Relaxed point defects in CaY4Pt3 (I4/mcm)

Each is one defect in a periodic cell, named by the atoms that it adds and removes. Nearby atoms may have rearranged, and its site needn't be the most stable one. Unless it was free, the lattice is the bulk crystal's, which may come from another functional.

One interstitial H atom (Ca4HPt12Y16), relaxed in r2SCAN with the lattice free:
33
Lattice="-7.6007 0 0.0003 0 -7.6007 0 0.0006 0 13.4787" pbc="T T T"
Ca -7.548 -7.561 0.177
Y -1.274 -4.944 1.829
Y -6.221 -2.577 1.829
Y -4.934 -6.233 1.897
Y -2.56 -1.288 1.897
Pt -3.747 -3.761 3.234
H -3.747 -7.561 3.294
Pt -7.548 -7.561 3.355
Y -2.419 -6.374 4.691
Y -5.075 -1.148 4.691
Y -6.364 -5.088 4.759
Y -1.13 -2.434 4.759
Ca -3.747 -3.761 6.411
Pt -4.745 -6.567 6.656
Pt -0.952 -4.756 6.676
Pt -6.542 -2.765 6.676
Pt -2.749 -0.954 6.656
Ca -7.547 -7.561 6.858
Y -2.552 -6.215 8.568
Y -6.203 -4.975 8.587
Y -1.291 -2.547 8.587
Y -4.942 -1.306 8.568
Pt -3.747 -3.761 9.992
Pt -7.547 -7.561 10.075
Y -5.093 -6.366 11.499
Y -1.161 -5.106 11.479
Y -6.333 -2.416 11.48
Y -2.401 -1.156 11.499
Ca -3.747 -3.761 13.209
Pt -2.753 -6.563 13.41
Pt -6.552 -4.766 13.39
Pt -0.942 -2.756 13.39
Pt -4.741 -0.959 13.41
